Relaxed structures: I4/mmm CsAuCl3(112) on Ia-3 Gd2O3(110)

2 cells of CsAuCl3(112) on 2 of Gd2O3(110), with [1-10] along [001]; the film is strained by +3.4% and +1.4% in the plane and −2.0% along its normal. The learned potential PET-MAD placed the film on the substrate, for up to three pairs of terminations. DFT then relaxed up to 6 Å on each side of the interface, with the rest of the substrate held and the rest of the film rigid, and the same atoms of each slab alone.

The interface (24 Au, 72 Cl, 24 Cs, 80 Gd and 120 O atoms), relaxed in r2SCAN+rVV10:
320
Lattice="6.1873 8.7502 0 -12.3746 8.7502 0 0 0 53.76" pbc="T T F"
Gd 1.771 5.185 6.836
O -3.78 8.121 6.804
O 5.501 8.121 6.804
O -7.148 9.618 6.764
O 2.133 9.618 6.764
Gd -1.323 13.935 6.836
O -5.309 5.198 6.883
O -8.402 13.948 6.883
O -0.416 5.6 6.994
Gd -1.784 7.336 7.035
Gd -7.927 11.725 7.031
Gd 1.354 11.725 7.031
O -3.51 14.35 6.994
Gd -4.878 16.086 7.035
O 2.098 3.131 7.108
O -0.996 11.882 7.108
O -2.712 3.303 7.17
Gd -4.987 9.948 7.187
Gd 4.294 9.948 7.187
O -5.806 12.053 7.17
Gd -4.83 6.703 8.383
Gd 4.451 6.703 8.383
O -10.045 8.646 8.363
O -0.764 8.646 8.363
O -7.197 6.516 8.505
O 2.084 6.516 8.505
Gd -1.507 4.33 8.62
Gd -4.601 13.081 8.62
O -0.491 2.303 8.656
Gd -7.763 8.736 8.684
Gd 1.518 8.736 8.684
O -3.585 11.053 8.656
O -2.595 6.398 8.791
O -5.688 15.149 8.791
O -5.512 8.861 9.029
O 3.769 8.861 9.029
Gd -10.669 10.774 8.964
Gd -1.388 10.774 8.964
O -8.318 10.929 9.031
O 0.962 10.929 9.031
O -2.601 3.291 10.428
O -5.173 5.671 10.405
Gd -1.333 7.495 10.386
O -5.694 12.041 10.428
O -8.266 14.421 10.405
Gd -4.427 16.245 10.386
O -0.475 5.331 10.516
O -3.569 14.081 10.516
Gd -1.362 1.392 10.593
Gd -7.538 5.739 10.602
Gd 1.743 5.739 10.602
Gd -4.455 10.142 10.593
O 2.074 3.515 10.664
O -8.447 7.917 10.749
O 0.834 7.917 10.749
O -1.02 12.266 10.664
Gd -4.825 3.442 10.823
O -11.51 9.545 10.765
O -2.229 9.545 10.765
Gd -7.919 12.193 10.823
O -5.331 8.743 12.113
O 3.95 8.743 12.113
Gd -1.741 4.512 12.195
O -2.355 6.801 12.208
Gd -4.835 13.262 12.195
O -5.448 15.552 12.208
O -8.542 10.623 12.338
O 0.739 10.623 12.338
Gd 1.547 2.188 12.432
Gd -4.641 6.563 12.432
Gd 4.641 6.563 12.432
Gd -1.547 10.938 12.432
O -0.739 2.502 12.527
O -3.833 11.252 12.527
O -6.926 6.324 12.658
O 2.355 6.324 12.658
Gd -7.54 8.613 12.67
Gd 1.741 8.613 12.67
O -3.95 4.383 12.752
O -7.043 13.133 12.752
Gd -1.353 0.957 14.089
Gd -4.447 9.707 14.089
O 2.238 3.554 14.161
O -0.856 5.189 14.174
O -0.856 12.304 14.161
O -3.95 13.939 14.174
Gd -1.741 7.382 14.327
O -11.365 9.626 14.255
O -2.084 9.626 14.255
Gd -7.928 11.757 14.327
Gd 1.353 11.757 14.327
Gd -4.835 16.132 14.327
O -8.792 7.807 14.399
O 0.489 7.807 14.399
O -4.104 7.485 14.48
O 5.177 7.485 14.48
O -6.676 9.857 14.493
O 2.605 9.857 14.493
Gd -7.928 5.606 14.565
Gd 1.353 5.606 14.565
O -3.833 4.3 15.902
O -6.926 13.05 15.902
O -1.01 2.14 15.996
Gd 1.353 2.325 15.984
O -4.104 10.891 15.996
Gd -1.741 11.075 15.984
O -6.676 6.7 16.127
O 2.605 6.7 16.127
Gd -1.547 4.375 16.221
Gd -7.734 8.75 16.221
Gd 1.547 8.75 16.221
Gd -4.641 13.125 16.221
O -8.792 10.8 16.316
O 0.489 10.8 16.316
O -2.084 6.61 16.446
O -5.177 15.36 16.446
O 0.739 4.45 16.541
Gd -4.447 6.426 16.459
O -2.355 13.201 16.541
Gd -7.54 15.176 16.459
Gd -4.447 3.144 17.878
O -8.792 7.643 17.95
O 0.489 7.643 17.95
Gd -7.54 11.894 17.878
O -6.676 9.694 18.044
O 2.605 9.693 18.044
O -11.364 10.015 17.963
O -2.083 10.015 17.963
Gd -1.353 1.368 18.116
Gd -7.54 5.743 18.116
Gd 1.741 5.743 18.116
Gd -4.447 10.118 18.116
O -4.104 7.875 18.188
O 5.177 7.875 18.188
O -2.238 3.562 18.269
O -5.331 5.196 18.282
O -5.331 12.312 18.269
O -8.425 13.946 18.282
Gd -11.022 7.794 18.354
Gd -1.741 7.794 18.354
O 0.853 4.361 19.689
O -2.241 13.122 19.691
Gd -7.935 8.899 19.764
Gd 1.344 8.897 19.777
O -8.541 11.185 19.793
O 0.756 11.185 19.804
O -2.343 6.248 19.938
O -5.437 14.998 19.938
Gd -4.622 6.569 19.997
Gd -10.827 10.918 20.014
Gd -1.541 10.925 20.003
Gd -7.722 15.314 19.995
O -6.912 6.895 20.087
O 2.365 6.898 20.077
O -0.74 1.941 20.237
Gd -1.342 4.222 20.229
O -3.829 10.704 20.238
Gd -4.428 12.985 20.229
O -10.151 8.737 20.334
O -0.872 8.738 20.326
Gd 1.775 5.369 21.648
Gd -7.483 5.363 21.667
O -7.013 9.623 21.708
O -5.151 5.261 21.788
O -3.93 7.921 21.787
O 5.321 7.899 21.764
O 2.229 9.611 21.772
O -8.282 14.006 21.785
Gd -7.894 11.782 21.942
Gd 1.371 11.789 21.948
O -2.556 3.434 22.036
Gd -1.725 7.37 21.995
O -0.962 11.868 22.032
Gd -4.868 16.139 21.992
O 2.142 3.119 22.057
O -0.479 5.462 22.07
O -5.644 12.233 22.05
O -3.562 14.245 22.097
Gd -1.678 1.221 22.248
Gd -4.779 10.014 22.244
O -0.69 8.819 23.317
O -10.054 8.855 23.327
O -7.097 6.593 23.445
O 2.057 6.644 23.415
Gd 4.395 6.735 23.509
Gd -4.823 6.791 23.497
O -0.329 2.389 23.583
Gd -7.673 8.763 23.648
O -3.47 11.232 23.6
Gd -1.45 4.359 23.67
Gd 1.607 8.783 23.698
Gd -4.538 13.186 23.68
O -2.717 6.147 23.922
Gd -10.534 10.838 23.913
Gd -1.308 10.791 23.899
O -5.823 14.958 23.912
O -5.498 8.834 24.006
O 3.8 8.78 24.027
O -8.278 10.963 24.038
O 0.914 11.036 24.098
Cl -2.93 2.835 25.646
Cl -8.627 13.736 25.703
Cl -8.998 7.552 25.837
Cl -2.458 9.149 25.905
Cl -2.268 13.037 26.109
Cl 0.225 3.915 26.343
Au -1.081 1.984 26.809
Au -7.295 6.257 26.831
Au 2.204 6.214 26.891
Au -3.969 10.508 26.974
Cs -5.798 15.323 27.127
Cs -2.651 6.148 27.225
Cl -5.909 8.143 27.217
Cl 3.833 8.819 27.313
Cs -8.301 10.732 27.286
Cs 0.579 10.547 27.383
Cl 0.671 1.177 28.169
Cl 0.636 7.204 28.247
Cl -5.275 11.944 28.21
Cl -5.879 5.056 28.291
Cl -2.692 3.234 29.238
Cl -8.562 13.949 29.19
Cl -8.901 7.587 29.252
Cl -2.409 9.616 29.259
Cs 0.573 4.234 30.742
Au -4.097 4.245 30.754
Cl -2.319 6.677 30.801
Au -10.291 8.598 30.766
Cs -5.631 8.578 30.802
Au -0.98 8.611 30.821
Cl 0.382 10.529 30.848
Cl -8.498 11.038 30.814
Au -7.153 12.971 30.793
Cs -2.546 13.003 30.762
Cl -5.798 14.893 30.782
Cs 3.679 8.62 30.853
Cl -5.449 5.204 32.352
Cl 0.402 7.64 32.447
Cl -11.637 9.579 32.352
Cl -5.785 12.015 32.447
Cl -2.462 3.1 32.767
Cl -8.649 7.475 32.767
Cl 3.381 5.541 32.865
Cl -2.807 9.917 32.865
Au -1.09 2.132 34.438
Cl 0.273 4.051 34.435
Au -7.277 6.507 34.438
Cs -2.639 6.511 34.435
Au 1.992 6.507 34.437
Cl -5.914 8.426 34.435
Cl 3.732 8.964 34.44
Cs -8.826 10.886 34.435
Au -4.196 10.882 34.437
Cs 0.452 10.879 34.437
Cl -2.456 13.339 34.44
Cs -5.736 15.255 34.437
Cl 0.616 7.478 36.013
Cl -5.572 11.853 36.013
Cl 0.28 1.164 36.108
Cl -5.907 5.539 36.108
Cl 3.604 5.374 36.428
Cl -2.584 9.749 36.428
Cl -2.929 3.44 36.526
Cl -9.116 7.815 36.526
Au -4.318 4.405 38.097
Cs 0.33 4.403 38.097
Cl -2.578 6.863 38.1
Au -10.505 8.781 38.097
Cs -5.858 8.778 38.097
Au -1.212 8.781 38.098
Cs 3.426 8.785 38.096
Cl 0.151 10.7 38.096
Cl -8.765 11.238 38.1
Au -7.399 13.156 38.098
Cs -2.761 13.16 38.096
Cl -6.036 15.075 38.096
Cl 0.494 1.002 39.673
Cl -5.694 5.377 39.673
Cl 0.158 7.813 39.768
Cl -6.029 12.188 39.768
Cl -2.706 3.273 40.089
Cl -8.893 7.648 40.089
Cl 3.136 5.714 40.187
Cl -3.051 10.089 40.187
Au -1.334 2.305 41.759
Cl 0.029 4.224 41.756
Au -7.522 6.68 41.759
Cs -2.883 6.683 41.757
Au 1.748 6.679 41.758
Cl -6.158 8.599 41.756
Cl 3.487 9.137 41.761
Cs -9.071 11.059 41.757
Au -4.44 11.055 41.758
Cs 0.207 11.052 41.758
Cl -2.7 13.512 41.761
Cs -5.98 15.427 41.758
Cl 0.373 7.646 43.333
Cl -5.814 12.021 43.333
Cl 0.029 1.34 43.407
Cl -6.159 5.715 43.407
Cl 3.366 5.54 43.968
Cl -2.822 9.915 43.968
Cl -3.158 3.59 44.203
Cl -9.346 7.965 44.203
Cs 0.109 4.531 45.323
Cs -6.079 8.906 45.323
Cs 3.228 8.95 45.319
Cs -2.96 13.325 45.319
Cl -2.784 7.012 45.517
Au -1.388 8.905 45.532
Cl -0.071 10.852 45.515
Cl -8.971 11.387 45.517
Au -7.576 13.28 45.532
Cl -6.259 15.227 45.515
Au -4.663 4.651 45.602
Au -10.85 9.026 45.602
Cl 0.042 1.317 47.015
Cl -6.145 5.692 47.015
Cl 0.125 7.834 46.973
Cl -6.062 12.209 46.973

The strained slab of I4/mmm CsAuCl3(112) alone (24 Au, 72 Cl and 24 Cs atoms), relaxed in r2SCAN+rVV10:
120
Lattice="6.1873 8.7502 0 -12.3746 8.7502 0 0 0 34.56" pbc="T T F"
Cl -2.386 3.113 6.562
Cl -8.573 7.488 6.562
Cl -2.337 9.637 6.573
Cl -8.525 14.012 6.573
Au -0.915 2.071 8.017
Cl 0.484 3.963 8.03
Au 2.374 6.307 7.977
Au -7.102 6.446 8.017
Cl -5.703 8.338 8.03
Cl 3.953 8.874 8.03
Au -3.813 10.682 7.977
Cl -2.234 13.249 8.03
Cs -2.382 6.431 8.192
Cs -8.569 10.806 8.192
Cs 0.673 10.753 8.191
Cs -5.514 15.128 8.191
Cl 0.893 7.356 9.402
Cl -5.295 11.732 9.402
Cl 0.523 1.054 9.543
Cl -5.665 5.429 9.543
Cl -2.68 3.326 10.21
Cl -8.867 7.701 10.21
Cl -2.268 9.595 10.159
Cl -8.455 13.971 10.159
Cs 0.617 4.277 11.739
Cs 3.706 8.648 11.739
Cs -5.57 8.652 11.739
Cs -2.481 13.023 11.739
Au -4.046 4.287 11.784
Cl -2.261 6.714 11.799
Au -0.904 8.632 11.799
Au -10.233 8.662 11.784
Cl 0.452 10.549 11.797
Cl -8.448 11.089 11.799
Au -7.091 13.007 11.799
Cl -5.735 14.924 11.797
Cl -5.405 5.243 13.37
Cl -11.592 9.618 13.37
Cl 0.447 7.678 13.465
Cl -5.74 12.054 13.465
Cl -2.417 3.139 13.785
Cl -8.604 7.514 13.785
Cl 3.425 5.58 13.883
Cl -2.762 9.955 13.883
Au -1.046 2.171 15.455
Cl 0.318 4.09 15.453
Au -7.233 6.546 15.455
Cs -2.595 6.549 15.453
Au 2.036 6.545 15.454
Cl -5.87 8.465 15.453
Cl 3.776 9.003 15.457
Cs -8.782 10.924 15.453
Au -4.151 10.92 15.454
Cs 0.496 10.918 15.454
Cl -2.411 13.378 15.457
Cs -5.691 15.293 15.454
Cl 0.66 7.517 17.03
Cl -5.527 11.892 17.03
Cl 0.325 1.202 17.125
Cl -5.863 5.577 17.125
Cl 3.648 5.412 17.446
Cl -2.539 9.787 17.446
Cl -2.884 3.479 17.544
Cl -9.072 7.854 17.544
Au -4.273 4.444 19.115
Cs 0.374 4.442 19.115
Cl -2.533 6.901 19.118
Au -10.461 8.819 19.115
Cs -5.813 8.817 19.115
Au -1.168 8.82 19.116
Cs 3.471 8.823 19.114
Cl 0.196 10.739 19.113
Cl -8.721 11.277 19.118
Au -7.355 13.195 19.116
Cs -2.717 13.198 19.114
Cl -5.992 15.114 19.113
Cl 0.538 1.04 20.691
Cl -5.649 5.415 20.691
Cl 0.203 7.851 20.786
Cl -5.985 12.226 20.786
Cl -2.661 3.311 21.106
Cl -8.849 7.686 21.106
Cl 3.181 5.753 21.204
Cl -3.006 10.128 21.204
Au -1.29 2.344 22.777
Cl 0.073 4.262 22.774
Au -7.477 6.719 22.777
Cs -2.839 6.722 22.774
Au 1.792 6.718 22.776
Cl -6.114 8.638 22.774
Cl 3.532 9.175 22.779
Cs -9.026 11.097 22.774
Au -4.395 11.093 22.776
Cs 0.252 11.091 22.776
Cl -2.656 13.55 22.779
Cs -5.936 15.466 22.776
Cl 0.073 1.379 24.425
Cl -6.114 5.754 24.425
Cl 0.417 7.684 24.351
Cl -5.77 12.059 24.351
Cl 3.41 5.578 24.986
Cl -2.777 9.953 24.986
Cl -3.114 3.629 25.221
Cl -9.301 8.004 25.221
Cs 0.153 4.57 26.34
Cs -6.034 8.945 26.34
Cs 3.272 8.989 26.337
Cs -2.915 13.364 26.337
Cl -2.739 7.051 26.535
Au -1.344 8.943 26.55
Cl -0.027 10.89 26.533
Cl -8.927 11.426 26.535
Au -7.531 13.318 26.55
Cl -6.214 15.265 26.533
Au -4.618 4.69 26.62
Au -10.806 9.065 26.62
Cl 0.087 1.356 28.033
Cl -6.101 5.731 28.033
Cl 0.169 7.873 27.99
Cl -6.018 12.248 27.99

The interface (24 Au, 72 Cl, 24 Cs, 80 Gd and 120 O atoms), relaxed in r2SCAN+rVV10:
320
Lattice="6.1873 8.7502 0 -12.3746 8.7502 0 0 0 53.76" pbc="T T F"
O 0.876 4.303 6.671
O -8.52 11.083 6.736
O 0.761 11.083 6.736
O -2.218 13.053 6.671
O -2.565 5.975 6.902
Gd -8.03 8.959 6.87
Gd 1.25 8.959 6.87
O -5.659 14.725 6.902
Gd 1.564 2.264 7.045
O -6.801 7.079 6.95
O 2.48 7.079 6.95
Gd -1.53 11.014 7.045
Gd -4.621 6.597 7.06
Gd 4.66 6.597 7.06
O -0.645 2.017 7.242
Gd -1.237 4.229 7.206
O -3.738 10.767 7.242
Gd -4.33 12.979 7.206
O -10.089 8.773 7.271
O -0.808 8.773 7.271
Gd -7.53 5.41 8.364
Gd 1.751 5.41 8.364
O -5.194 5.288 8.641
O -3.969 7.934 8.578
O 5.312 7.934 8.578
O -8.288 14.038 8.641
Gd -1.749 7.345 8.654
O -7.052 9.601 8.652
O 2.229 9.601 8.652
Gd -7.906 11.785 8.745
Gd 1.375 11.785 8.745
Gd -4.843 16.096 8.654
O 2.132 3.162 8.945
O -2.598 3.417 8.876
O -0.466 5.474 8.889
O -0.961 11.912 8.945
O -5.691 12.168 8.876
O -3.559 14.224 8.889
Gd -1.718 1.28 8.976
Gd -4.812 10.03 8.976
O -10.02 8.64 10.289
O -0.739 8.64 10.289
O -7.184 6.539 10.369
O 2.097 6.539 10.369
Gd -4.848 6.729 10.414
Gd 4.433 6.729 10.414
O -0.471 2.337 10.546
O -3.565 11.087 10.546
Gd -1.538 4.38 10.628
Gd -7.742 8.751 10.639
Gd 1.539 8.751 10.639
Gd -4.632 13.13 10.628
O -2.618 6.421 10.688
O -5.712 15.171 10.688
O -5.444 8.827 10.946
O 3.837 8.827 10.946
Gd -10.624 10.786 10.854
Gd -1.343 10.786 10.854
O -8.28 10.966 10.863
O 1.001 10.966 10.863
Gd -10.634 7.519 12.228
Gd -1.353 7.519 12.228
O -2.605 3.268 12.299
O -5.177 5.64 12.312
O -5.699 12.018 12.299
O -8.271 14.39 12.312
O -0.489 5.318 12.394
O -3.582 14.069 12.394
Gd -1.353 1.368 12.465
O 2.083 3.5 12.537
Gd -7.54 5.743 12.465
Gd 1.741 5.743 12.465
Gd -4.447 10.118 12.465
O -1.01 12.25 12.537
O -8.425 7.937 12.619
O 0.856 7.937 12.619
O -11.519 9.571 12.631
O -2.238 9.571 12.631
Gd -4.835 3.418 12.703
Gd -7.928 12.169 12.703
O -5.331 8.743 14.04
O 3.95 8.743 14.04
Gd -1.741 4.512 14.122
O -2.355 6.801 14.135
Gd -4.835 13.262 14.122
O -5.448 15.552 14.135
O -8.542 10.623 14.265
O 0.739 10.623 14.265
Gd 1.547 2.188 14.36
Gd -4.641 6.563 14.36
Gd 4.641 6.563 14.36
Gd -1.547 10.938 14.36
O -0.739 2.502 14.454
O -3.833 11.252 14.454
O -6.926 6.324 14.585
O 2.355 6.324 14.585
Gd -7.54 8.613 14.597
Gd 1.741 8.613 14.597
O -3.95 4.383 14.679
O -7.043 13.133 14.679
Gd -1.353 0.957 16.017
Gd -4.447 9.707 16.017
O 2.238 3.554 16.088
O -0.856 5.189 16.101
O -0.856 12.304 16.088
O -3.95 13.939 16.101
O -11.365 9.626 16.183
O -2.084 9.626 16.183
Gd -1.741 7.382 16.254
O -8.792 7.807 16.326
O 0.489 7.807 16.326
Gd -7.928 11.757 16.254
Gd 1.353 11.757 16.254
Gd -4.835 16.132 16.254
O -4.104 7.485 16.407
O 5.177 7.485 16.407
O -6.676 9.857 16.42
O 2.605 9.857 16.42
Gd -7.928 5.606 16.492
Gd 1.353 5.606 16.492
O -3.833 4.3 17.829
O -6.926 13.05 17.829
O -1.01 2.14 17.924
Gd 1.353 2.325 17.911
O -4.104 10.891 17.924
Gd -1.741 11.075 17.911
Gd -1.547 4.375 18.149
O -6.676 6.7 18.054
O 2.605 6.7 18.054
Gd -7.734 8.75 18.149
Gd 1.547 8.75 18.149
Gd -4.641 13.125 18.149
O -8.792 10.8 18.243
O 0.489 10.8 18.243
Gd -4.447 6.426 18.386
O -2.084 6.61 18.374
Gd -7.54 15.176 18.386
O -5.177 15.36 18.374
O 0.739 4.45 18.468
O -2.355 13.201 18.468
Gd -4.442 3.158 19.812
O -8.811 7.617 19.849
Gd -7.53 11.909 19.817
O 0.468 7.618 19.851
O 2.605 9.692 19.949
O -11.366 10.002 19.896
O -2.07 10.004 19.914
Gd -1.36 1.365 20.032
Gd -7.523 5.728 20.024
Gd 1.77 5.724 20.029
O -6.667 9.691 19.966
Gd -4.444 10.136 20.033
O -4.092 7.89 20.104
O 5.176 7.875 20.123
O -2.223 3.576 20.215
O -5.313 5.22 20.205
O -5.308 12.332 20.219
O -8.401 13.96 20.212
Gd -1.76 7.788 20.259
Gd -4.866 16.533 20.26
O 0.899 4.303 21.617
O -2.179 13.041 21.64
Gd -7.944 8.845 21.67
Gd 1.351 8.84 21.655
O -8.582 11.129 21.684
O 0.704 11.125 21.672
O -2.377 6.273 21.896
O -5.468 15.011 21.884
Gd -4.682 6.63 22.002
O -6.954 6.846 21.996
O 2.34 6.848 21.991
Gd -10.853 10.892 21.988
Gd -1.55 10.874 22.029
Gd 4.611 6.574 22.058
O -0.756 1.878 22.176
O -3.859 10.671 22.177
Gd -1.353 4.225 22.253
O -10.154 8.709 22.273
O -0.86 8.693 22.331
Gd -4.474 12.984 22.284
O -5.241 5.08 23.44
Gd 1.747 5.24 23.495
O 2.335 9.562 23.483
O -8.353 13.796 23.505
Gd -1.341 13.942 23.465
O -7.028 9.53 23.561
Gd -1.753 7.302 23.723
Gd -7.988 11.653 23.749
Gd 1.373 11.676 23.732
Gd -4.797 16.089 23.717
O -2.561 3.267 23.798
O 5.436 7.945 23.831
O -3.886 7.961 23.765
O -5.77 12.059 23.81
O -0.416 5.611 23.865
Gd -4.97 9.931 23.909
Gd 4.34 9.927 23.944
O -3.465 14.378 23.858
O 2.08 3.046 24.026
O -0.9 11.783 24.025
Cl 2.373 6.917 25.741
Cl -9.998 9.166 25.706
Cl -3.987 4.934 25.769
Cl -3.546 10.972 26.02
Cl 2.509 10.504 26.652
Au -5.349 12.13 26.923
Au -2.44 3.732 27.038
Au 0.752 7.942 26.994
Au -8.585 7.903 27.121
Cl -7.064 9.724 27.068
Cl -3.861 14.79 27.147
Cs 2 3.579 27.178
Cl -1.146 5.656 27.292
Cs 5.34 7.735 27.295
Cs -0.801 12.299 27.289
Cs -4.024 7.852 27.52
Cl -7.037 13.159 28.106
Cl -0.732 8.999 28.388
Cl -1.014 2.484 28.468
Cl -7.22 6.82 28.705
Cl 2.307 6.66 29.236
Cl -10.449 9.139 29.266
Cl -3.991 11.066 29.349
Cl -4.244 4.646 29.355
Au 0.538 1.336 30.834
Cl 2.323 3.746 30.846
Cs 2.107 10.037 30.841
Cs -7.211 10.062 30.823
Cs -4.063 14.448 30.838
Au -5.654 5.653 30.867
Cs -0.977 5.651 30.892
Au 3.685 5.663 30.854
Cl 5.063 7.572 30.864
Cl -3.903 8.124 30.949
Au -2.557 10.054 30.908
Cl -1.179 11.957 30.882
Cl -0.832 2.268 32.432
Cl -7.019 6.643 32.432
Cl -1.167 9.079 32.527
Cl -7.354 13.454 32.527
Cl -4.031 4.539 32.847
Cl -10.218 8.914 32.847
Cl 1.811 6.98 32.946
Cl -4.376 11.355 32.946
Au -2.659 3.571 34.518
Cs 1.979 3.574 34.515
Cl -1.296 5.49 34.515
Au -8.847 7.946 34.518
Cs -4.208 7.949 34.515
Au 0.422 7.946 34.517
Cs 5.069 7.943 34.517
Cl -7.484 9.865 34.515
Cl 2.162 10.403 34.52
Au -5.765 12.321 34.517
Cs -1.118 12.318 34.517
Cl -4.025 14.778 34.52
Cl -0.954 8.917 36.093
Cl -7.141 13.292 36.093
Cl -1.289 2.603 36.188
Cl -7.477 6.978 36.188
Cl 2.034 6.813 36.508
Cl -4.153 11.188 36.508
Cl -4.498 4.879 36.606
Cl -10.686 9.254 36.606
Au 0.3 1.469 38.177
Cl 2.04 3.927 38.181
Au -5.887 5.844 38.177
Cs -1.24 5.842 38.178
Au 3.406 5.845 38.178
Cl 4.769 7.764 38.176
Cl -4.147 8.302 38.181
Cs -7.427 10.217 38.178
Au -2.782 10.22 38.178
Cs 1.857 10.223 38.176
Cl -1.418 12.139 38.176
Cs -4.33 14.598 38.176
Cl -1.076 2.441 39.754
Cl -7.263 6.816 39.754
Cl -1.411 9.252 39.849
Cl -7.599 13.627 39.849
Cl -4.275 4.712 40.169
Cl -10.463 9.087 40.169
Cl 1.567 7.153 40.267
Cl -4.62 11.528 40.267
Au -2.904 3.744 41.839
Cs 1.735 3.747 41.837
Cl -1.54 5.663 41.836
Au -9.091 8.119 41.839
Cs -4.453 8.122 41.837
Au 0.178 8.118 41.838
Cs 4.825 8.116 41.838
Cl -7.728 10.038 41.836
Cl 1.918 10.576 41.841
Au -6.009 12.493 41.838
Cs -1.362 12.491 41.838
Cl -4.269 14.951 41.841
Cl -1.196 9.085 43.413
Cl -7.384 13.46 43.413
Cl -1.541 2.779 43.487
Cl -7.728 7.154 43.487
Cl 1.796 6.979 44.048
Cl -4.391 11.354 44.048
Cl -4.728 5.029 44.283
Cl -10.915 9.404 44.283
Cs -1.461 5.97 45.403
Cs -7.648 10.345 45.403
Cs 1.658 10.389 45.399
Cs -4.529 14.764 45.399
Cl 1.834 4.076 45.597
Au 3.23 5.968 45.612
Cl 4.547 7.915 45.595
Cl -4.353 8.451 45.597
Au -2.958 10.344 45.612
Cl -1.641 12.29 45.595
Au -0.045 1.715 45.682
Au -6.232 6.09 45.682
Cl -1.527 2.756 47.095
Cl -7.714 7.131 47.095
Cl -1.444 9.273 47.053
Cl -7.632 13.648 47.053
